Relaxed structures from a DFT study of an O vacancy near the interface of amorphous HfO2 on amorphous SiO2

They can include metastable forms and reference structures, such as a clean host or a free molecule. Learned potentials proposed many of the starting structures, and made any amorphous part.

A reaction's end (H2Hf40O149Si35), relaxed in r2SCAN:
226
Lattice="11 0 0 0 11 0 0 0 24.3671" pbc="T T T"
O 7.037 3.712 0.084
Hf 8.01 7.381 0.104
Si 7.998 2.382 0.174
Hf 3.265 10.755 0.249
O 0.749 8.68 0.541
O 1.167 3.269 0.591
O 7.012 1.252 0.856
Hf 4.29 7.591 0.935
O 9.298 2.799 1.085
Hf 10.575 4.641 1.149
O 6.21 8.032 1.2
O 1.552 0.223 1.32
O 8.679 5.784 1.312
O 9.03 8.685 1.417
Hf 7.271 10.124 1.42
Hf 10.753 10.293 1.357
O 3.885 0.893 1.907
O 3.447 9.287 1.871
O 9 0.153 2.011
Hf 2.124 2.09 2.121
O 0.563 5.904 2.359
O 4.086 3.358 2.495
O 3.361 6.713 2.511
Hf 5.59 1.964 2.656
O 5.827 10.848 2.813
O 7.346 2.947 2.945
O 0.157 1.496 2.984
Hf 7.81 4.933 2.966
O 0.156 9.065 3.044
O 9.732 4.212 3.144
Hf 9.236 1.89 3.184
Hf 1.566 7.551 3.326
O 7.55 9.18 3.262
O 1.528 3.527 3.462
O 5.885 5.441 3.478
Hf 9.304 8.251 3.503
Hf 3.596 10.455 3.51
Hf 3.914 5.041 3.648
O 2.463 1.01 3.979
O 8.184 6.616 4.067
Hf 0.256 4.918 4.443
O 8.279 0.572 4.499
O 2.689 8.787 4.506
O 5.376 1.697 4.612
O 10.823 7.057 4.574
Hf 6.617 10.197 4.649
O 2.117 5.967 4.652
Hf 1.073 2.035 5.067
O 10.075 2.75 5.088
O 4.651 10.231 5.154
O 3.924 3.906 5.34
O 7.542 4.429 5.394
O 6.16 8.282 5.359
O 4.509 6.349 5.511
Hf 6.58 6.299 5.461
O 9.202 8.954 5.458
O 0.072 0.331 5.762
O 1.326 3.903 5.908
Hf 4.179 8.427 6.134
O 10.11 5.288 6.193
Hf 4.518 2.227 6.359
H 7.164 10.448 6.411
Hf 8.975 10.973 6.381
Hf 8.911 3.606 6.544
Hf 9.942 7.289 6.506
O 2.474 1.618 6.638
Hf 2.805 5.211 6.592
O 8.258 1.739 7.043
O 7.974 6.782 6.972
O 0.672 8.147 7.143
Hf 0.974 10.227 7.145
O 2.915 9.822 7.282
O 5.092 0.579 7.497
O 3.262 7.068 7.493
O 5.932 2.996 7.646
O 10.044 10.07 7.842
O 5.173 8.813 7.886
O 3.443 3.736 7.957
O 1.288 5.579 7.99
H 7.897 10.621 8.014
O 0.04 3.029 8.059
O 5.784 5.811 8.189
Hf 6.797 1.149 8.469
Hf 1.884 2.306 8.517
O 8.775 4.254 8.514
O 0.971 0.48 8.698
Hf 1.738 7.463 8.83
Hf 7.764 6.091 8.899
Hf 4.085 10.403 8.924
O 9.821 6.636 8.969
Hf 10.841 4.67 9.15
Hf 5.122 4.099 9.276
Hf 4.92 7.43 9.318
O 3.451 1.347 9.472
O 3.23 8.604 9.631
O 8.578 1.316 9.722
O 0.52 8.941 9.72
O 6.063 10.566 9.716
O 6.974 7.69 9.761
Hf 10.159 10.838 9.766
O 3.727 5.895 9.957
O 6.057 2.302 10.111
O 6.89 4.739 10.245
O 1.437 3.578 10.263
O 1.004 6.245 10.45
Hf 8.052 3.08 10.655
O 9.094 9.32 10.654
Hf 10.418 7.671 10.838
O 9.92 3.825 10.906
O 4.019 3.697 11.037
Hf 7.081 9.392 11.012
O 10.963 0.916 11.155
O 5.134 8.376 11.275
O 3.87 10.643 11.294
Hf 4.227 1.704 11.414
Hf 2.592 5.107 11.46
O 8.909 6.628 11.759
Hf 0.32 2.669 11.875
Si 4.181 9.341 12.193
O 7.428 10.917 12.194
O 2.412 1.943 12.348
O 7.924 2.487 12.493
O 0.358 7.799 12.533
O 5.496 1.59 12.895
O 7.251 8.199 12.938
O 1.058 4.388 12.987
O 3.492 5.944 13.021
O 2.916 8.716 12.981
Si 7.065 1.222 13.062
Si 8.367 7.006 13.214
O 5.227 9.748 13.406
Si 1.862 1.462 13.835
O 0.347 1.978 13.768
O 7.686 5.795 14.033
O 1.955 10.886 13.964
Si 0.047 7.581 14.089
Si 6.187 8.676 14.136
O 9.433 7.72 14.212
O 9.677 4.188 14.287
Si 2.265 9.37 14.329
Si 0.274 4.581 14.447
Si 4.336 6.059 14.385
O 5.389 7.318 14.438
O 7.464 0.941 14.606
O 5.066 4.617 14.604
O 0.462 6.161 14.703
O 2.821 2.167 14.903
O 0.908 8.694 14.869
Si 8.393 4.786 15.101
O 7.098 9.386 15.27
O 3.342 9.306 15.526
O 7.236 3.816 15.724
Si 7.719 10.847 15.743
O 0.73 3.897 15.839
O 3.495 6.305 15.768
Si 5.62 3.903 15.957
O 9.277 10.893 16.222
O 4.983 2.436 16.262
O 9.039 5.585 16.348
Si 3.43 1.997 16.388
O 0.358 1.433 16.848
O 3.122 0.514 16.919
Si 3.378 9.936 17.008
O 6.93 0.246 17.086
Si 0.938 2.948 17.127
O 5.081 4.799 17.218
Si 4.224 6.189 17.22
Si 10.057 0.647 17.439
O 2.543 2.932 17.374
O 5.356 7.313 17.491
O 4.833 9.809 17.603
Si 8.946 5.743 17.945
O 2.406 9.088 17.976
O 9.189 1.794 18.219
Si 6.189 10.357 18.189
O 3.108 6.479 18.361
O 7.663 6.563 18.352
O 0.206 3.454 18.488
O 10.242 6.537 18.474
O 7 9.027 18.633
O 10.413 10.572 18.603
O 8.748 4.318 18.662
Si 6.447 7.506 18.669
Si 9.713 3.099 19.037
Si 2.607 7.881 19.047
O 5.939 0.281 19.472
O 1.212 7.621 19.749
Si 10.673 7.226 19.866
O 5.878 7.081 20.127
Si 9.881 10.197 20.094
O 3.644 8.376 20.206
O 9.848 8.586 20.204
O 8.404 10.783 20.381
Si 6.998 0.525 20.652
O 9.655 2.901 20.656
O 7.192 2.111 20.78
O 10.466 6.159 21.076
Si 4.692 7.544 21.126
O 10.87 10.876 21.191
Si 8.341 2.879 21.612
O 3.892 6.281 21.746
O 7.774 4.341 21.994
O 6.319 10.976 21.998
O 5.373 8.505 22.26
O 0.922 1.865 22.629
Si 10.647 6.579 22.637
O 1.007 7.524 22.582
Si 0.377 0.319 22.653
O 5.171 4.216 22.692
O 2.561 4.096 22.8
Si 3.841 5.129 22.906
O 8.548 2.082 23.025
Si 6.093 9.757 22.996
O 1.693 10.284 22.979
Si 6.663 4.641 23.148
O 9.393 7.448 23.108
Si 1.923 2.792 23.534
O 6.726 6.181 23.54
Si 1.565 8.667 23.541
O 10.795 5.352 23.688
O 7.477 9.374 23.765
O 3.156 8.599 23.864
O 10.385 10.994 23.86
O 3.04 1.767 24.108
O 3.893 5.897 24.322
O 5.218 10.312 24.255

A reaction's end (H2Hf40O149Si35), relaxed in HSE06:
226
Lattice="11 0 0 0 11 0 0 0 24.3671" pbc="T T T"
O 7.04 3.698 0.059
Hf 8.048 7.367 0.147
Si 7.997 2.386 0.174
Hf 3.334 10.77 0.228
O 0.809 8.743 0.543
O 1.208 3.276 0.56
O 7.036 1.271 0.914
Hf 4.341 7.609 0.904
O 9.311 2.821 1.062
Hf 10.609 4.632 1.144
O 6.254 8.023 1.212
O 1.653 0.265 1.274
O 9.044 8.719 1.403
Hf 10.837 10.388 1.361
O 8.734 5.84 1.487
Hf 7.279 10.104 1.474
O 9.035 0.153 1.95
O 3.998 0.906 1.87
O 3.492 9.305 1.866
Hf 2.237 2.104 2.067
O 0.663 5.869 2.297
O 4.167 3.395 2.521
O 3.446 6.715 2.476
Hf 5.659 1.967 2.691
O 0.176 1.41 2.915
O 7.381 3.024 2.947
O 5.863 10.824 2.919
O 0.209 9.109 2.989
Hf 9.252 1.891 3.08
O 9.825 4.128 3.21
Hf 7.91 4.963 3.191
Hf 1.641 7.619 3.247
O 7.558 9.152 3.292
O 1.529 3.461 3.409
Hf 9.344 8.284 3.415
Hf 3.757 10.47 3.502
O 5.989 5.519 3.607
Hf 4.016 5.093 3.674
O 2.555 1.012 3.912
O 8.178 0.62 4.313
Hf 0.395 4.968 4.331
O 8.342 6.668 4.322
O 10.919 7.087 4.42
O 2.78 8.77 4.455
O 5.33 1.71 4.616
O 2.201 5.976 4.594
Hf 6.715 10.109 4.843
Hf 1.121 1.961 4.983
O 9.997 2.338 5.165
O 4.723 10.174 5.213
O 3.914 3.913 5.338
O 9.271 9.07 5.323
O 7.641 4.409 5.399
O 6.211 8.208 5.521
O 0.302 0.144 5.639
Hf 6.567 6.241 5.639
O 4.509 6.325 5.556
O 1.293 3.869 5.819
Hf 9.179 0.34 6.041
O 10.172 5.262 6.018
Hf 4.144 8.384 6.137
Hf 9.824 7.268 6.219
Hf 4.455 2.205 6.337
O 2.444 1.64 6.608
Hf 9.051 3.598 6.555
Hf 2.756 5.157 6.589
O 8.055 6.671 7.048
O 8.277 1.788 7.088
O 0.438 8.049 7.13
Hf 0.826 10.088 7.2
O 2.784 9.717 7.323
O 3.136 7.028 7.43
O 4.944 0.538 7.502
O 5.895 2.908 7.613
H 7.683 9.324 7.689
O 9.824 10.402 7.746
O 3.413 3.694 7.944
O 5.076 8.737 7.918
O 0.009 3.025 8.013
O 1.243 5.513 8.02
O 5.798 5.763 8.137
H 7.871 8.815 8.209
Hf 6.745 1.05 8.284
Hf 1.835 2.24 8.496
O 8.79 4.209 8.483
O 0.94 0.435 8.693
Hf 1.662 7.416 8.785
Hf 4.02 10.333 8.93
Hf 7.77 5.997 8.963
Hf 10.821 4.618 9.223
Hf 5.093 4.021 9.256
O 9.769 6.473 9.261
Hf 4.892 7.361 9.36
O 3.372 1.286 9.481
O 8.443 1.141 9.639
O 0.404 8.93 9.581
O 6.081 10.461 9.597
O 3.171 8.492 9.654
Hf 10.11 10.797 9.723
O 3.776 5.785 9.938
O 6.916 7.548 9.862
O 5.979 2.205 10.052
O 6.876 4.606 10.212
O 1.39 3.538 10.271
O 1.061 6.271 10.49
Hf 7.995 2.912 10.594
O 9.057 9.273 10.642
O 9.85 3.711 10.896
Hf 10.395 7.664 10.891
O 3.984 3.636 11.024
Hf 7.049 9.351 10.981
O 10.836 0.92 11.122
O 5.107 8.347 11.293
O 3.87 10.585 11.263
Hf 4.191 1.66 11.39
Hf 2.582 5.068 11.456
Hf 0.281 2.621 11.89
O 8.968 6.638 11.911
Si 4.166 9.314 12.209
O 7.336 10.87 12.168
O 2.368 1.881 12.344
O 7.868 2.412 12.448
O 0.339 7.913 12.574
O 5.439 1.557 12.892
Si 6.999 1.172 13.046
O 1.025 4.359 12.97
O 3.481 5.905 13.009
O 7.252 8.208 12.978
O 2.915 8.704 13.024
Si 8.387 7.059 13.329
O 5.2 9.743 13.416
Si 1.838 1.43 13.843
O 0.321 1.934 13.776
O 1.932 10.858 13.997
Si 0.045 7.623 14.121
Si 6.159 8.674 14.145
O 7.705 5.865 14.166
O 9.645 4.172 14.277
O 9.444 7.807 14.309
Si 0.239 4.579 14.421
Si 4.321 6.047 14.371
O 5.356 7.314 14.41
Si 2.285 9.359 14.38
O 7.434 0.905 14.578
O 5.067 4.621 14.604
O 0.421 6.159 14.644
O 2.797 2.146 14.902
O 0.957 8.656 14.947
Si 8.4 4.774 15.148
O 7.047 9.38 15.297
O 3.369 9.337 15.572
O 7.221 3.82 15.748
Si 7.663 10.846 15.748
O 0.712 3.904 15.809
O 3.481 6.3 15.751
Si 5.605 3.918 15.966
O 4.945 2.465 16.271
O 9.209 10.909 16.257
Si 3.398 2.012 16.391
O 9.118 5.479 16.408
O 0.305 1.458 16.836
O 3.109 0.537 16.948
O 6.83 0.273 17.054
Si 0.897 2.967 17.105
Si 3.355 9.962 17.057
O 5.071 4.826 17.216
Si 4.219 6.215 17.198
Si 10.015 0.673 17.447
O 2.497 2.946 17.362
O 5.35 7.344 17.44
O 4.771 9.825 17.734
Si 8.95 5.735 17.983
O 2.36 9.107 17.995
O 9.157 1.823 18.229
Si 6.169 10.379 18.2
O 3.117 6.514 18.344
O 7.65 6.579 18.258
O 0.167 3.482 18.462
O 10.223 6.553 18.518
Si 6.454 7.536 18.604
O 7.018 9.052 18.566
O 10.404 10.607 18.604
O 8.725 4.348 18.763
Si 9.697 3.113 19.058
Si 2.609 7.898 19.052
O 5.98 0.286 19.498
O 1.233 7.595 19.768
Si 10.689 7.238 19.894
O 5.9 7.131 20.071
Si 9.914 10.22 20.102
O 3.65 8.394 20.203
O 9.895 8.614 20.22
O 8.436 10.783 20.412
Si 7.032 0.522 20.678
O 9.68 2.877 20.672
O 7.213 2.107 20.803
O 10.48 6.184 21.109
Si 4.724 7.566 21.092
O 10.92 10.903 21.176
Si 8.367 2.868 21.628
O 3.939 6.29 21.698
O 7.819 4.337 21.996
O 6.357 10.963 22.019
O 5.413 8.5 22.244
Si 0.451 0.344 22.628
O 1.017 1.879 22.586
O 1.038 7.53 22.617
O 5.212 4.241 22.652
Si 10.672 6.601 22.665
O 2.61 4.121 22.78
Si 3.888 5.154 22.867
O 1.753 10.297 22.944
O 8.555 2.065 23.038
Si 6.148 9.73 23.003
Si 6.698 4.641 23.136
O 9.429 7.465 23.15
Si 1.984 2.814 23.512
Si 1.605 8.699 23.537
O 6.791 6.167 23.559
O 10.793 5.36 23.704
O 10.475 0.048 23.847
O 7.513 9.343 23.784
O 3.196 8.628 23.856
O 3.104 1.811 24.117
O 3.945 5.932 24.273
O 5.281 10.28 24.272

A reaction's end (H2Hf40O149Si35), relaxed in HSE06:
226
Lattice="11 0 0 0 11 0 0 0 24.3671" pbc="T T T"
O 7.024 3.671 0.065
Si 7.988 2.364 0.182
Hf 8.027 7.337 0.164
Hf 3.322 10.757 0.23
O 1.187 3.253 0.581
O 0.8 8.742 0.586
O 7.026 1.248 0.913
Hf 4.316 7.589 0.891
O 9.288 2.788 1.097
Hf 10.58 4.601 1.164
O 6.226 8.011 1.184
O 1.648 0.25 1.292
O 9.029 8.708 1.397
Hf 7.252 10.084 1.444
Hf 10.818 10.397 1.417
O 8.712 5.843 1.56
O 3.985 0.894 1.889
O 3.499 9.295 1.856
O 8.981 0.116 2.008
Hf 2.22 2.081 2.087
O 0.654 5.812 2.309
O 4.135 3.384 2.544
O 3.432 6.698 2.473
Hf 5.629 1.961 2.725
O 0.115 1.303 2.932
O 5.856 10.799 2.924
O 7.362 2.994 3.003
O 0.184 9.072 3.009
Hf 9.214 1.852 3.125
O 9.805 4.072 3.248
Hf 7.905 4.944 3.28
Hf 1.619 7.575 3.252
O 7.495 9.049 3.251
O 1.457 3.378 3.441
Hf 9.321 8.228 3.398
Hf 3.726 10.442 3.501
Hf 4.026 5.098 3.69
O 5.992 5.492 3.664
O 2.513 0.966 3.924
O 8.137 0.545 4.392
Hf 0.373 4.911 4.363
O 8.341 6.643 4.383
O 10.895 7.034 4.398
O 2.785 8.734 4.442
O 5.304 1.715 4.64
O 2.176 5.938 4.591
Hf 6.707 10.026 4.768
Hf 1.118 1.903 5.039
O 9.968 2.257 5.221
O 4.731 10.159 5.189
O 3.923 3.913 5.349
O 9.256 9.07 5.278
O 7.635 4.399 5.508
O 4.471 6.33 5.549
O 6.176 8.175 5.533
O 0.299 0.118 5.806
O 1.294 3.826 5.843
Hf 6.537 6.205 5.76
O 10.139 5.214 6.048
Hf 9.23 0.256 6.061
Hf 4.129 8.401 6.144
Hf 9.843 7.234 6.205
Hf 4.489 2.227 6.398
H 7.447 10.447 6.532
O 2.473 1.657 6.636
Hf 2.767 5.159 6.577
Hf 9.037 3.521 6.679
O 8.231 1.668 7.132
O 8.063 6.821 7.068
O 0.482 7.98 7.081
O 2.743 9.758 7.305
Hf 0.762 10.017 7.422
O 5.043 0.573 7.514
O 3.198 7.025 7.458
O 5.905 2.988 7.684
O 9.724 10.286 7.782
O 5.075 8.855 7.928
O 10.9 3.075 8.001
O 3.424 3.734 7.951
O 1.26 5.477 8.006
O 5.844 5.87 8.053
Hf 1.768 2.285 8.484
O 8.734 4.309 8.547
Hf 6.695 1.179 8.565
O 0.769 0.548 8.742
Hf 1.701 7.359 8.782
Hf 3.935 10.385 8.927
Hf 7.811 6.169 8.97
Hf 10.803 4.678 9.243
O 9.826 6.565 9.211
H 7.866 10.429 9.211
Hf 5.067 4.143 9.27
Hf 4.904 7.454 9.349
O 3.314 1.325 9.438
O 0.498 8.908 9.457
O 3.176 8.523 9.64
Hf 9.798 0.018 9.731
O 8.471 1.614 9.72
O 6.958 7.785 9.727
O 5.773 10.766 9.842
O 3.798 5.849 9.94
O 5.978 2.399 10.123
O 1.355 3.535 10.242
O 6.796 4.873 10.256
O 1.081 6.251 10.468
Hf 7.964 3.251 10.741
O 9.198 9.375 10.8
Hf 10.46 7.776 10.858
Hf 7.097 9.536 10.868
O 3.937 3.659 11.001
O 9.877 3.864 10.978
O 10.72 0.959 11.168
O 5.133 8.466 11.234
O 3.66 10.621 11.324
Hf 4.171 1.653 11.356
Hf 2.575 5.088 11.473
O 8.981 6.687 11.772
Hf 0.276 2.633 11.897
O 7.444 0.033 12.089
Si 4.162 9.37 12.196
O 2.36 1.925 12.334
O 7.791 2.6 12.547
O 0.44 7.838 12.538
O 5.423 1.556 12.849
O 7.295 8.279 12.871
Si 7.004 1.262 13.032
O 1.048 4.382 12.99
O 3.495 5.943 12.99
O 2.984 8.687 13.069
Si 8.409 7.103 13.201
O 5.249 9.811 13.36
Si 1.852 1.444 13.833
O 0.337 1.954 13.786
O 7.729 5.893 14.027
O 1.963 10.871 13.968
Si 0.088 7.616 14.084
Si 6.212 8.72 14.052
O 9.481 7.809 14.193
O 9.666 4.228 14.311
Si 4.357 6.109 14.336
O 5.407 7.361 14.323
Si 0.266 4.601 14.445
Si 2.306 9.376 14.381
O 7.429 0.933 14.556
O 5.081 4.673 14.576
O 0.457 6.178 14.687
O 2.813 2.144 14.902
O 0.956 8.685 14.911
Si 8.392 4.868 15.103
O 7.099 9.391 15.225
O 3.358 9.364 15.602
O 7.233 3.894 15.71
O 3.548 6.391 15.728
Si 7.666 10.86 15.713
O 0.714 3.907 15.834
Si 5.618 3.962 15.934
O 4.978 2.501 16.227
O 9.201 10.924 16.255
Si 3.44 2.034 16.381
O 9.007 5.667 16.366
O 0.33 1.438 16.842
O 6.781 0.251 16.998
O 3.207 0.566 16.978
Si 0.922 2.95 17.114
Si 3.365 9.982 17.086
O 5.061 4.838 17.195
Si 4.29 6.273 17.171
Si 10.031 0.658 17.446
O 2.525 2.951 17.355
O 5.509 7.311 17.387
O 4.771 9.748 17.774
Si 8.972 5.763 17.969
O 2.335 9.179 18.037
O 9.171 1.796 18.238
Si 6.17 10.366 18.176
O 3.21 6.625 18.32
O 0.203 3.441 18.485
O 10.297 6.503 18.499
O 7.745 6.602 18.491
O 8.757 4.316 18.633
Si 6.505 7.553 18.634
O 7.061 9.072 18.558
O 10.416 10.588 18.604
Si 9.711 3.102 19.038
Si 2.618 7.951 19.067
O 5.994 0.298 19.459
O 1.26 7.556 19.77
Si 10.713 7.207 19.885
O 5.847 7.183 20.063
Si 9.915 10.194 20.099
O 9.917 8.585 20.2
O 3.611 8.441 20.263
O 8.434 10.754 20.403
Si 7.032 0.496 20.659
O 9.654 2.91 20.657
O 7.21 2.077 20.818
O 10.485 6.165 21.112
Si 4.685 7.573 21.109
O 10.888 10.88 21.205
Si 8.354 2.863 21.629
O 3.916 6.271 21.686
O 7.782 4.322 21.997
O 6.336 10.911 21.98
O 5.387 8.46 22.29
O 0.982 1.863 22.61
Si 0.413 0.328 22.659
O 5.182 4.221 22.662
Si 10.641 6.58 22.673
O 0.999 7.52 22.653
O 2.577 4.102 22.784
Si 3.856 5.137 22.859
O 8.564 2.07 23.045
Si 6.133 9.71 23
O 1.719 10.287 22.97
Si 6.669 4.614 23.146
O 9.384 7.432 23.142
Si 1.958 2.796 23.526
O 6.766 6.134 23.588
Si 1.573 8.691 23.566
O 10.748 5.343 23.725
O 7.502 9.328 23.779
O 10.45 0.039 23.893
O 3.17 8.621 23.857
O 3.086 1.797 24.125
O 3.904 5.918 24.262
O 5.275 10.29 24.263
